Relaxed structures from a DFT study of interstitial H in amorphous In-Ga-Zn oxide (In:Ga:Zn = 3:2:1)

They can include metastable forms and reference structures, such as a clean host or a free molecule. Learned potentials proposed many of the starting structures, and made any amorphous part.

A periodic cell (Ga24HIn36O102Zn12, charge +1), relaxed in r2SCAN:
175
Lattice="12.9798 0 0 0 12.9798 0 0 0 12.9798" pbc="T T T"
O 2.337 3.305 0.017
O 1.81 6.699 0.128
O 3.646 11.221 0.148
O 4.461 5.001 0.261
Ga 10.038 1.113 0.511
In 8.057 3.327 0.483
O 0.434 9.217 0.549
In 8.166 7.611 0.564
O 8.19 1.157 0.719
In 4.542 2.957 0.743
In 10.912 5.049 0.765
O 4.255 8.572 0.842
Zn 4.061 0.006 1.095
O 8.879 5.429 1.067
O 11.21 12.823 1.105
O 10.196 2.856 1.223
Ga 0.983 3.727 1.212
O 11.994 6.839 1.217
In 9.956 10.882 1.267
Ga 5.696 5.797 1.481
In 0.287 0.4 1.555
Zn 2.851 7.465 1.589
Ga 4.605 10.166 1.659
O 9.356 8.736 1.852
O 0.829 11.402 1.872
O 6.692 4.129 2.01
O 2.454 0.449 2.148
O 5.416 1.498 2.109
O 0.156 2.351 2.121
O 5.363 11.847 2.098
In 7.078 0.187 2.225
O 8.42 11.611 2.498
O 1.538 4.907 2.554
O 4.261 6.322 2.612
O 6.927 6.821 2.59
In 0.038 9.475 2.634
O 3.917 3.457 2.735
O 11.491 4.754 2.892
O 11.173 10.48 2.878
In 0.024 6.294 3.049
O 1.52 7.877 2.96
O 3.195 10.383 2.966
In 11.333 2.708 3.144
In 8.187 5.195 3.197
O 5.799 9.531 3.166
Ga 3.21 4.999 3.382
Zn 6.169 2.835 3.536
Ga 10.056 8.155 3.502
Ga 1.84 11.841 3.476
In 3.406 1.628 3.574
O 10.472 0.854 3.758
O 0.236 0.083 3.927
O 11.884 7.999 3.866
In 7.633 10.291 3.864
In 5.589 7.617 3.979
O 7.496 1.27 4.125
O 9.514 6.458 4.188
In 4.67 11.303 4.214
In 11.418 11.976 4.233
O 9.345 3.516 4.373
O 0.88 10.452 4.383
In 2.41 9.015 4.648
O 3.108 12.732 4.642
O 9.094 9.18 4.728
Ga 9.165 1.65 4.752
O 6.718 4.42 4.833
Zn 10.91 5.156 4.791
O 3.805 7.515 4.916
O 6.524 11.734 4.945
O 4.967 1.931 4.978
O 1.993 2.354 5.07
O 3.224 4.819 5.233
O 12.877 5.64 5.176
Ga 0.479 1.32 5.263
O 12.217 2.688 5.288
Zn 12.561 7.557 5.771
O 6.485 8.257 5.773
O 3.867 10.201 5.789
In 6.378 0.543 5.99
In 1.209 4.182 5.981
Zn 8.405 7.975 6.114
In 5.057 3.698 6.186
O 1.385 8.017 6.238
O 11.129 11.511 6.197
In 8.272 4.184 6.286
Zn 3.027 1.072 6.4
O 9.652 1.538 6.556
O 10.402 4.632 6.687
In 3.45 6.549 6.662
O 10.895 7.829 6.758
O 0.999 0.557 6.907
O 6.845 2.394 6.881
O 8.336 6.239 7.047
O 4.518 12.965 7.228
In 11.288 2.814 7.316
Ga 4.168 11.149 7.303
O 5.293 5.409 7.421
Ga 5.69 8.606 7.383
O 7.765 12.498 7.422
O 3.729 2.695 7.467
Ga 10.376 6.282 7.637
Zn 1.463 9.294 7.609
In 10.644 9.8 7.592
O 2.062 5.403 7.666
O 8.563 9.444 7.663
In 12.447 12.2 7.701
O 0.415 3.261 7.835
Ga 9.442 0.203 7.898
O 3.994 8.117 7.927
O 5.754 10.391 7.928
H 12.427 4.951 8.148
O 12.733 10.158 8.159
Ga 7.504 10.896 8.246
Ga 6.856 5.904 8.34
O 2.685 10.679 8.288
O 11.724 1.091 8.429
O 12.137 5.831 8.442
O 7.961 4.067 8.458
Ga 7.257 2.344 8.695
O 6.637 7.743 8.72
O 10.294 11.747 8.723
Ga 0.637 1.626 8.835
Zn 4.266 1.117 8.921
In 2.788 3.889 8.941
Zn 0.927 6.405 9.015
O 8.759 1.345 9.222
O 9.706 6.659 9.328
O 1.439 8.189 9.319
O 2.457 1.846 9.542
O 10.786 3.474 9.547
O 0.695 12.691 9.477
O 5.905 1.713 9.702
In 8.355 8.392 9.7
Ga 2.186 11.663 9.744
O 10.62 9.078 9.761
In 3.417 8.504 9.909
O 7.88 10.476 10.063
In 9.083 4.851 10.25
O 7.155 5.717 10.221
In 12.824 9.494 10.238
O 1.274 4.96 10.343
O 3.713 12.493 10.283
Ga 9.867 2.108 10.452
O 3.958 4.237 10.586
Zn 10.098 10.901 10.611
O 0.175 2.099 10.728
In 12.396 4.124 10.891
Ga 10.688 7.313 10.904
O 1.769 10.31 10.94
O 4.775 9.647 10.976
In 12.373 0.092 11.207
O 4.194 7.033 11.215
O 12.454 7.678 11.264
O 11.945 11.076 11.313
In 5.681 5.054 11.431
O 8.827 3.227 11.493
O 10.765 5.48 11.531
Ga 4.582 11.409 11.502
Zn 5.965 1.261 11.579
In 2.241 1.667 11.64
O 10.561 0.979 11.674
O 9.079 7.849 11.655
In 2.732 5.347 11.909
Ga 7.434 10.806 11.888
O 6.209 12.208 11.879
Ga 5.27 8.242 12.29
O 6.238 3.108 12.364
O 9.174 11.135 12.369
O 1.072 0.064 12.517
O 4.126 1.229 12.505
O 6.81 9.307 12.779
O 6.373 6.676 12.893
O 12.697 4.256 12.977
Ga 0.174 7.497 12.961
In 1.552 10.874 12.95

A periodic cell (Ga24HIn36O102Zn12, charge +1), relaxed in HSE06:
175
Lattice="12.9798 0 0 0 12.9798 0 0 0 12.9798" pbc="T T T"
O 2.323 3.315 0.004
O 12.677 4.23 0.001
O 1.817 6.715 0.1
O 3.638 11.229 0.156
O 4.466 4.994 0.264
Ga 10.04 1.122 0.504
In 8.058 3.328 0.481
In 8.174 7.609 0.533
O 0.442 9.225 0.565
O 8.195 1.164 0.725
In 4.55 2.958 0.747
In 10.912 5.045 0.771
O 4.261 8.587 0.857
Zn 4.056 0.013 1.108
O 8.885 5.428 1.069
O 11.203 12.833 1.104
O 10.189 2.856 1.228
Ga 0.973 3.721 1.21
O 12.016 6.813 1.207
In 9.941 10.891 1.275
Ga 5.695 5.794 1.497
In 0.28 0.395 1.556
Zn 2.846 7.464 1.587
Ga 4.591 10.178 1.679
O 9.368 8.719 1.819
O 0.831 11.413 1.867
O 6.706 4.127 2.014
O 5.428 1.502 2.104
O 0.148 2.34 2.11
O 5.362 11.849 2.112
In 7.077 0.192 2.216
O 2.452 0.456 2.164
O 1.536 4.911 2.539
O 8.393 11.604 2.485
O 4.249 6.314 2.613
O 6.904 6.804 2.629
In 0.032 9.481 2.637
O 3.896 3.44 2.722
O 11.508 4.734 2.885
O 11.178 10.506 2.865
In 0.025 6.293 3.043
O 1.509 7.882 2.963
O 3.193 10.393 2.98
In 11.333 2.695 3.133
In 8.179 5.196 3.195
O 5.789 9.535 3.187
Ga 3.205 4.986 3.374
Zn 6.187 2.817 3.543
Ga 10.036 8.134 3.478
Ga 1.84 11.847 3.474
In 3.397 1.632 3.586
O 10.48 0.849 3.767
O 11.867 7.996 3.839
O 0.239 0.086 3.933
In 7.611 10.311 3.861
In 5.573 7.627 3.989
O 7.505 1.246 4.13
O 9.523 6.434 4.162
In 4.654 11.304 4.229
In 11.436 11.977 4.235
O 9.343 3.507 4.381
O 0.881 10.451 4.362
O 3.108 12.74 4.639
In 2.393 9.011 4.66
O 9.049 9.157 4.681
Ga 9.171 1.645 4.753
O 6.731 4.391 4.846
Zn 10.919 5.133 4.779
O 3.794 7.52 4.927
O 4.967 1.927 4.977
O 6.502 11.728 4.959
O 1.988 2.366 5.075
O 3.235 4.813 5.225
O 12.892 5.636 5.163
Ga 0.479 1.329 5.264
O 12.202 2.674 5.278
Zn 12.546 7.562 5.75
O 6.466 8.215 5.795
O 3.838 10.214 5.792
In 6.37 0.538 5.99
In 1.229 4.2 5.987
Zn 8.396 7.986 6.114
In 5.075 3.676 6.194
O 1.352 8.055 6.24
O 11.179 11.484 6.188
In 8.285 4.191 6.28
Zn 3.019 1.067 6.405
O 9.659 1.528 6.555
O 10.41 4.627 6.687
In 3.51 6.522 6.661
O 10.885 7.842 6.756
O 0.991 0.558 6.901
O 6.841 2.375 6.885
O 8.353 6.235 7.042
O 4.51 12.952 7.232
In 11.299 2.811 7.295
Ga 4.166 11.135 7.313
O 5.325 5.396 7.404
Ga 5.711 8.586 7.412
O 7.75 12.502 7.429
O 3.734 2.698 7.474
Ga 10.379 6.285 7.627
Zn 1.449 9.294 7.638
O 8.574 9.461 7.65
In 10.655 9.809 7.595
O 2.102 5.404 7.665
In 12.437 12.215 7.709
O 0.421 3.267 7.813
Ga 9.419 0.214 7.899
O 4.022 8.079 7.945
O 5.759 10.376 7.924
H 12.421 4.962 8.14
O 12.726 10.178 8.192
Ga 7.503 10.895 8.24
Ga 6.882 5.888 8.341
O 2.699 10.665 8.314
O 11.74 1.111 8.42
O 7.972 4.061 8.436
O 12.155 5.855 8.401
Ga 7.258 2.348 8.692
O 6.682 7.728 8.732
O 10.289 11.765 8.695
Ga 0.639 1.639 8.834
Zn 4.27 1.113 8.923
In 2.798 3.889 8.945
Zn 0.943 6.403 9.004
O 8.761 1.358 9.225
O 9.717 6.646 9.325
O 1.453 8.189 9.348
O 0.701 12.707 9.47
O 2.457 1.865 9.555
O 10.796 3.481 9.562
O 5.909 1.719 9.701
In 8.392 8.406 9.684
O 10.601 9.085 9.749
Ga 2.177 11.663 9.75
In 3.432 8.473 9.908
O 7.885 10.478 10.054
In 9.094 4.849 10.249
O 7.152 5.661 10.217
O 1.267 4.96 10.345
In 12.813 9.515 10.252
O 3.697 12.494 10.296
Ga 9.871 2.118 10.454
O 3.959 4.28 10.575
Zn 10.085 10.915 10.603
O 0.179 2.101 10.725
In 12.403 4.116 10.905
Ga 10.69 7.301 10.903
O 4.737 9.646 10.987
O 1.726 10.344 10.96
In 12.382 0.104 11.201
O 4.212 7.035 11.229
O 12.433 7.72 11.281
O 11.924 11.105 11.281
In 5.679 5.062 11.445
O 8.835 3.237 11.498
O 10.777 5.481 11.53
Ga 4.566 11.408 11.507
Zn 5.952 1.268 11.577
In 2.234 1.671 11.646
O 9.076 7.831 11.633
O 10.574 0.993 11.671
In 2.731 5.339 11.913
Ga 7.429 10.801 11.878
O 6.199 12.194 11.868
Ga 5.265 8.248 12.304
O 6.24 3.117 12.372
O 9.163 11.122 12.378
O 1.061 0.08 12.522
O 4.115 1.245 12.515
O 6.817 9.29 12.746
O 6.374 6.675 12.918
Ga 0.18 7.512 12.963
In 1.554 10.883 12.962

A periodic cell (Ga24HIn36O102Zn12, charge +1), relaxed in r2SCAN:
175
Lattice="12.9798 0 0 0 12.9798 0 0 0 12.9798" pbc="T T T"
O 6.584 9.557 0.02
In 1.62 10.888 0
O 3.661 11.245 0.04
O 2.34 3.316 0.052
O 1.855 6.717 0.148
O 4.513 4.99 0.277
O 0.488 9.217 0.512
Ga 10.01 1.075 0.612
In 8.052 3.27 0.567
In 8.259 7.455 0.584
In 10.924 5.044 0.707
In 4.535 2.928 0.769
O 8.17 1.098 0.87
O 4.265 8.614 0.857
O 8.899 5.426 1.116
Zn 4.052 12.916 1.062
Ga 0.918 3.75 1.151
O 12.024 6.843 1.201
O 10.171 2.857 1.252
In 9.8 10.79 1.34
O 11.118 12.788 1.316
Ga 5.301 10.047 1.392
In 0.218 0.396 1.541
Ga 5.689 5.8 1.504
Zn 2.847 7.562 1.612
O 9.328 8.679 1.875
O 0.761 11.38 1.888
O 6.698 4.137 2.035
O 5.423 11.799 1.982
O 2.407 0.419 2.114
O 0.088 2.37 2.067
O 5.35 1.434 2.172
In 7.082 0.146 2.432
O 1.51 4.901 2.514
O 4.242 6.349 2.611
O 6.937 6.802 2.594
In 0.009 9.435 2.562
O 3.94 3.485 2.747
O 8.494 11.581 2.796
O 11.428 4.824 2.893
O 11.143 10.395 2.872
In 0.013 6.278 3.048
O 1.509 7.907 3.001
O 5.895 9.531 3.136
O 2.994 10.413 3.078
In 11.317 2.788 3.17
In 8.175 5.197 3.277
Ga 3.174 5.015 3.361
Ga 1.8 11.901 3.436
In 3.372 1.635 3.524
Zn 6.08 2.877 3.558
Ga 10.069 8.212 3.552
O 10.355 0.99 3.822
O 0.122 0.044 3.903
O 11.9 7.992 3.873
In 5.624 7.623 3.963
In 11.135 12.072 4.045
In 4.599 11.295 4.051
O 7.442 1.399 4.176
In 7.598 10.266 4.222
O 9.449 6.55 4.291
O 9.331 3.676 4.385
O 0.785 10.421 4.483
In 2.506 9.023 4.648
O 3.051 12.755 4.622
Ga 9.084 1.839 4.801
O 6.419 11.907 4.752
O 6.644 4.388 4.876
Zn 10.863 5.23 4.867
O 3.892 7.521 4.949
O 9.215 9.209 4.87
O 4.866 1.925 4.995
O 1.904 2.376 4.958
H 0.081 10.59 5.139
Ga 0.405 1.336 5.197
O 3.162 4.857 5.21
O 12.873 5.618 5.187
O 12.134 2.693 5.288
O 6.597 8.519 5.641
Zn 12.636 7.536 5.735
O 3.973 10.236 5.753
In 6.316 0.59 6.013
In 1.192 4.138 6.027
O 11.368 11.315 5.997
Zn 8.451 7.784 6.086
In 4.976 3.707 6.182
O 1.445 8.054 6.214
Zn 3.017 1.076 6.306
In 8.236 4.149 6.41
O 9.384 1.938 6.623
In 3.368 6.567 6.659
O 0.989 0.568 6.819
O 10.402 4.753 6.793
O 7.874 6.147 6.939
O 11.067 7.743 6.858
O 6.658 2.434 6.968
O 4.49 0.016 7.22
O 7.812 12.562 7.249
Ga 5.765 8.736 7.289
Ga 4.237 11.166 7.292
O 3.543 2.721 7.376
In 11.245 2.863 7.398
In 12.509 12.202 7.539
O 5.01 5.298 7.64
Zn 1.471 9.285 7.646
In 10.631 9.731 7.556
O 2.005 5.386 7.661
O 8.547 9.29 7.662
O 0.348 3.118 7.808
O 4.024 8.215 7.782
Ga 9.438 0.327 7.918
Ga 10.801 6.231 7.883
O 5.904 10.502 7.869
O 11.279 0.82 8.138
O 12.72 10.192 8.152
O 2.682 10.721 8.211
Ga 7.773 10.957 8.238
Ga 6.657 5.902 8.358
O 7.883 4.028 8.56
O 9.777 11.528 8.604
Ga 7.18 2.321 8.745
O 6.464 7.758 8.703
Ga 0.864 1.674 8.829
Zn 4.242 1.062 8.914
In 3.011 4.001 8.945
O 12.14 5.744 9.007
Zn 0.932 6.367 9.051
O 8.627 1.268 9.342
O 9.599 6.643 9.252
O 1.494 8.177 9.32
O 0.681 12.787 9.348
O 2.559 1.924 9.606
O 10.687 3.352 9.554
O 5.801 1.758 9.74
In 8.234 8.293 9.658
O 10.646 9.014 9.741
Ga 2.134 11.672 9.675
In 3.523 8.408 9.787
O 7.833 10.369 10.119
In 9.03 4.841 10.217
O 7.115 5.8 10.231
In 12.783 9.507 10.244
O 3.684 12.466 10.196
O 1.426 4.912 10.355
O 0.137 2.115 10.601
Ga 9.742 2.081 10.558
Zn 9.976 10.81 10.57
O 4.052 4.183 10.673
In 12.379 4.253 10.666
Ga 10.657 7.314 10.843
O 4.775 9.592 10.94
O 1.638 10.422 10.922
In 12.34 0.151 11.12
O 11.806 11.177 11.108
O 4.18 6.986 11.186
O 12.417 7.714 11.296
Ga 4.554 11.387 11.404
In 5.758 4.987 11.483
O 10.673 5.504 11.515
Zn 5.896 1.251 11.587
O 8.766 3.272 11.558
O 9.025 7.878 11.644
In 2.202 1.708 11.671
O 10.536 0.992 11.772
O 6.166 12.232 11.766
In 2.769 5.334 11.939
Ga 7.388 10.857 11.886
Ga 5.181 8.194 12.272
O 6.243 3.049 12.432
O 9.115 11.114 12.425
O 0.986 0.098 12.505
O 4.079 1.227 12.522
O 12.687 4.273 12.85
O 6.373 6.758 12.905
Ga 0.209 7.485 12.937

A periodic cell (Ga24HIn36O102Zn12, charge +1), relaxed in r2SCAN:
175
Lattice="12.9798 0 0 0 12.9798 0 0 0 12.9798" pbc="T T T"
O 2.339 3.306 0.037
O 6.582 9.554 0.014
In 1.609 10.887 -0.001
O 1.867 6.742 0.118
O 3.654 11.23 0.053
O 4.511 4.989 0.276
O 0.473 9.217 0.51
Ga 10.003 1.064 0.592
In 8.055 3.269 0.561
In 8.27 7.447 0.575
In 10.93 5.036 0.695
O 8.161 1.089 0.847
In 4.526 2.924 0.757
O 4.269 8.61 0.852
Ga 0.909 3.732 1.131
O 8.906 5.421 1.109
Zn 4.04 12.916 1.053
O 10.163 2.847 1.236
O 12.037 6.824 1.198
In 9.796 10.782 1.337
O 11.109 12.775 1.295
Ga 5.3 10.047 1.386
In 0.207 0.391 1.515
Ga 5.694 5.795 1.502
Zn 2.844 7.567 1.602
O 9.341 8.665 1.868
O 0.746 11.379 1.881
O 0.065 2.361 2.042
O 6.704 4.139 2.033
O 5.418 11.803 1.973
O 2.396 0.417 2.099
O 5.341 1.433 2.162
In 7.079 0.148 2.422
O 1.518 4.906 2.464
O 4.248 6.36 2.6
O 6.943 6.798 2.592
In 0.001 9.427 2.561
O 3.954 3.492 2.742
O 8.474 11.567 2.783
O 11.432 4.807 2.888
O 11.135 10.388 2.874
O 1.51 7.902 2.995
In 0.02 6.257 3.053
O 5.89 9.538 3.13
O 2.981 10.427 3.068
In 11.296 2.769 3.156
Ga 3.169 5.025 3.327
In 8.186 5.196 3.269
Ga 1.781 11.909 3.431
In 3.349 1.643 3.505
Zn 6.062 2.88 3.547
Ga 10.071 8.201 3.552
O 10.301 0.963 3.779
O 0.104 0.039 3.893
O 11.905 7.974 3.871
In 5.628 7.629 3.951
In 4.588 11.311 4.035
In 11.126 12.069 4.041
O 7.418 1.404 4.172
In 7.589 10.268 4.228
O 9.46 6.537 4.295
O 9.319 3.671 4.369
O 0.774 10.421 4.477
In 2.5 9.036 4.632
O 3.034 12.768 4.616
Ga 9.07 1.836 4.788
O 6.406 11.911 4.755
O 1.842 2.403 4.855
O 6.629 4.375 4.877
Zn 10.887 5.207 4.866
O 3.906 7.56 4.947
O 9.208 9.2 4.863
O 4.829 1.92 5.001
H 0.065 10.577 5.131
Ga 0.377 1.351 5.171
O 3.179 4.912 5.173
O 12.911 5.575 5.191
O 12.037 2.626 5.27
O 6.595 8.533 5.634
Zn 12.653 7.492 5.732
O 3.96 10.26 5.74
In 6.303 0.601 6.005
O 11.365 11.308 5.991
In 1.309 4.114 6.08
Zn 8.441 7.776 6.079
In 4.942 3.73 6.154
O 1.452 8.061 6.204
Zn 3.014 1.102 6.288
In 8.224 4.144 6.403
O 9.328 1.959 6.616
In 3.35 6.606 6.642
O 0.985 0.602 6.805
O 10.393 4.755 6.787
O 7.843 6.141 6.926
O 11.087 7.739 6.855
O 6.576 2.435 6.993
O 4.46 0.043 7.243
O 3.282 2.896 7.186
O 7.796 12.564 7.239
Ga 5.767 8.748 7.285
Ga 4.225 11.178 7.279
In 11.232 2.855 7.37
In 10.63 9.727 7.545
In 12.512 12.21 7.518
Zn 1.462 9.287 7.641
O 4.983 5.276 7.672
O 2.016 5.444 7.684
O 8.542 9.285 7.652
O 0.321 3.131 7.79
O 4.026 8.234 7.777
Ga 9.419 0.323 7.908
Ga 10.806 6.228 7.876
O 5.894 10.517 7.861
O 11.252 0.809 8.097
O 12.716 10.202 8.147
O 2.67 10.732 8.195
Ga 7.772 10.956 8.232
Ga 6.64 5.899 8.356
O 7.878 4.018 8.551
O 9.752 11.522 8.595
Ga 7.165 2.319 8.745
O 6.457 7.759 8.696
Ga 0.912 1.685 8.77
In 3.063 4.034 8.928
Zn 4.278 0.928 9.006
O 12.133 5.76 9.024
Zn 0.928 6.378 9.066
O 9.592 6.638 9.236
O 8.613 1.262 9.336
O 1.495 8.189 9.321
O 0.691 12.799 9.319
O 2.619 1.918 9.542
O 10.689 3.342 9.543
In 8.232 8.288 9.649
O 10.641 9.01 9.73
Ga 2.111 11.653 9.67
O 5.797 1.752 9.76
In 3.528 8.386 9.783
O 7.823 10.36 10.112
In 9.029 4.836 10.205
O 7.112 5.796 10.222
In 12.771 9.507 10.239
O 3.662 12.428 10.227
O 1.437 4.908 10.346
Ga 9.734 2.079 10.545
O 0.188 2.118 10.563
In 12.386 4.243 10.643
Zn 9.972 10.812 10.558
O 4.056 4.164 10.682
Ga 10.658 7.302 10.828
O 4.769 9.575 10.941
O 1.62 10.418 10.926
In 12.353 0.166 11.089
O 11.801 11.195 11.076
O 4.198 6.966 11.176
O 12.41 7.717 11.293
Ga 4.553 11.36 11.426
O 8.752 3.266 11.543
In 5.758 4.989 11.483
O 10.668 5.496 11.505
Zn 5.92 1.245 11.612
In 2.215 1.715 11.626
O 9.026 7.872 11.633
O 10.551 1.002 11.755
O 6.162 12.221 11.763
In 2.765 5.326 11.939
Ga 7.39 10.848 11.88
Ga 5.185 8.182 12.271
O 6.243 3.049 12.436
O 9.116 11.108 12.418
O 0.991 0.102 12.482
O 4.078 1.221 12.506
O 12.685 4.26 12.826
O 6.38 6.751 12.903
Ga 0.207 7.484 12.931

A periodic cell (Ga24HIn36O102Zn12, charge +1), relaxed in HSE06:
175
Lattice="12.9798 0 0 0 12.9798 0 0 0 12.9798" pbc="T T T"
O 2.325 3.334 0.031
O 6.541 9.584 0.003
In 1.606 10.889 -0.001
O 3.628 11.269 0.024
O 1.848 6.732 0.114
O 4.518 4.993 0.265
In 8.047 3.273 0.545
O 0.473 9.226 0.52
Ga 10.009 1.088 0.581
In 8.282 7.426 0.555
In 10.923 5.032 0.7
O 8.171 1.111 0.846
In 4.539 2.939 0.763
O 4.244 8.637 0.859
Ga 0.904 3.752 1.14
O 8.902 5.422 1.105
Zn 4.028 12.923 1.059
O 10.16 2.858 1.239
O 12.027 6.819 1.18
In 9.781 10.797 1.335
O 11.123 12.808 1.271
Ga 5.291 10.054 1.401
In 0.21 0.397 1.533
Ga 5.687 5.801 1.506
Zn 2.831 7.559 1.603
O 9.338 8.663 1.836
O 0.763 11.391 1.879
O 0.077 2.365 2.048
O 6.705 4.131 2.023
O 5.392 11.802 1.999
O 2.4 0.432 2.123
O 5.355 1.445 2.153
In 7.064 0.155 2.376
O 1.504 4.912 2.493
O 4.226 6.34 2.598
O 6.911 6.773 2.633
In 12.968 9.45 2.56
O 3.916 3.473 2.726
O 8.41 11.558 2.719
O 11.455 4.799 2.87
O 11.136 10.446 2.85
In 0.006 6.282 3.027
O 1.482 7.92 2.989
In 11.309 2.771 3.149
O 5.878 9.523 3.137
O 2.983 10.418 3.097
Ga 3.165 5.006 3.347
In 8.161 5.177 3.275
Ga 1.803 11.911 3.426
In 3.367 1.642 3.527
Ga 10.036 8.169 3.52
Zn 6.097 2.852 3.554
O 10.363 0.962 3.818
O 11.873 7.995 3.835
O 0.138 0.056 3.9
In 5.598 7.627 3.965
In 4.583 11.289 4.07
In 11.192 12.075 4.068
O 7.444 1.349 4.157
O 9.46 6.509 4.247
In 7.579 10.274 4.177
O 9.337 3.649 4.346
O 0.761 10.425 4.463
In 2.48 9.023 4.647
O 3.055 12.766 4.609
Ga 9.08 1.821 4.775
Zn 10.873 5.203 4.839
O 9.155 9.176 4.806
O 6.396 11.861 4.795
O 6.677 4.34 4.881
O 3.86 7.518 4.933
O 4.868 1.923 4.985
O 1.906 2.387 4.968
H 0.074 10.578 5.134
Ga 0.41 1.347 5.198
O 3.168 4.848 5.197
O 12.883 5.621 5.165
O 12.122 2.68 5.264
Zn 12.621 7.544 5.706
O 6.558 8.479 5.653
O 3.932 10.239 5.758
In 6.312 0.571 6.003
In 1.203 4.158 6.014
O 11.391 11.301 5.999
Zn 8.42 7.796 6.084
In 4.996 3.681 6.189
O 1.415 8.087 6.208
Zn 3.015 1.07 6.305
In 8.259 4.133 6.399
O 9.37 1.953 6.595
In 3.411 6.546 6.648
O 0.981 0.555 6.803
O 10.42 4.745 6.777
O 7.912 6.128 6.926
O 11.072 7.75 6.863
O 6.649 2.4 6.963
O 4.484 0.002 7.215
O 7.81 12.562 7.245
Ga 5.772 8.72 7.309
Ga 4.231 11.154 7.295
O 3.568 2.713 7.398
In 11.247 2.855 7.367
In 12.508 12.205 7.537
O 5.053 5.306 7.579
O 2.031 5.386 7.649
O 8.559 9.304 7.642
In 10.64 9.729 7.578
Zn 1.461 9.28 7.667
O 0.349 3.103 7.773
O 4.043 8.177 7.799
Ga 9.43 0.327 7.906
Ga 10.801 6.227 7.869
O 5.9 10.489 7.864
O 11.264 0.818 8.081
O 12.709 10.206 8.175
O 2.685 10.712 8.229
Ga 7.771 10.957 8.224
Ga 6.687 5.892 8.337
O 7.893 4.013 8.532
O 9.77 11.53 8.59
Ga 7.179 2.314 8.731
O 6.513 7.743 8.697
Ga 0.851 1.685 8.837
Zn 4.24 1.07 8.905
In 2.985 3.988 8.945
O 12.138 5.757 9.003
Zn 0.937 6.365 9.04
O 9.601 6.634 9.243
O 8.633 1.275 9.325
O 1.503 8.175 9.339
O 0.671 12.802 9.338
O 10.692 3.355 9.536
O 2.544 1.935 9.619
In 8.267 8.311 9.638
O 5.804 1.758 9.73
O 10.621 9.016 9.736
Ga 2.119 11.677 9.673
In 3.524 8.387 9.788
O 7.824 10.37 10.106
In 9.027 4.836 10.199
O 7.106 5.751 10.214
O 3.664 12.472 10.193
O 1.416 4.908 10.349
In 12.76 9.528 10.253
Ga 9.743 2.092 10.537
O 0.119 2.119 10.589
O 4.043 4.236 10.641
Zn 9.959 10.829 10.565
In 12.369 4.26 10.658
Ga 10.654 7.3 10.832
O 4.732 9.598 10.938
O 1.588 10.456 10.929
In 12.341 0.159 11.126
O 11.786 11.201 11.085
O 4.19 6.997 11.198
O 12.393 7.749 11.301
Ga 4.532 11.392 11.398
O 8.77 3.277 11.542
In 5.743 5.002 11.477
O 10.671 5.498 11.502
Zn 5.877 1.262 11.576
O 9.017 7.857 11.621
O 10.534 1 11.744
In 2.191 1.718 11.675
O 6.147 12.232 11.754
In 2.762 5.338 11.93
Ga 7.369 10.861 11.872
Ga 5.168 8.214 12.284
O 6.238 3.068 12.422
O 9.092 11.098 12.425
O 0.975 0.123 12.502
O 4.064 1.252 12.526
O 12.668 4.256 12.837
O 6.373 6.779 12.926
Ga 0.2 7.499 12.931
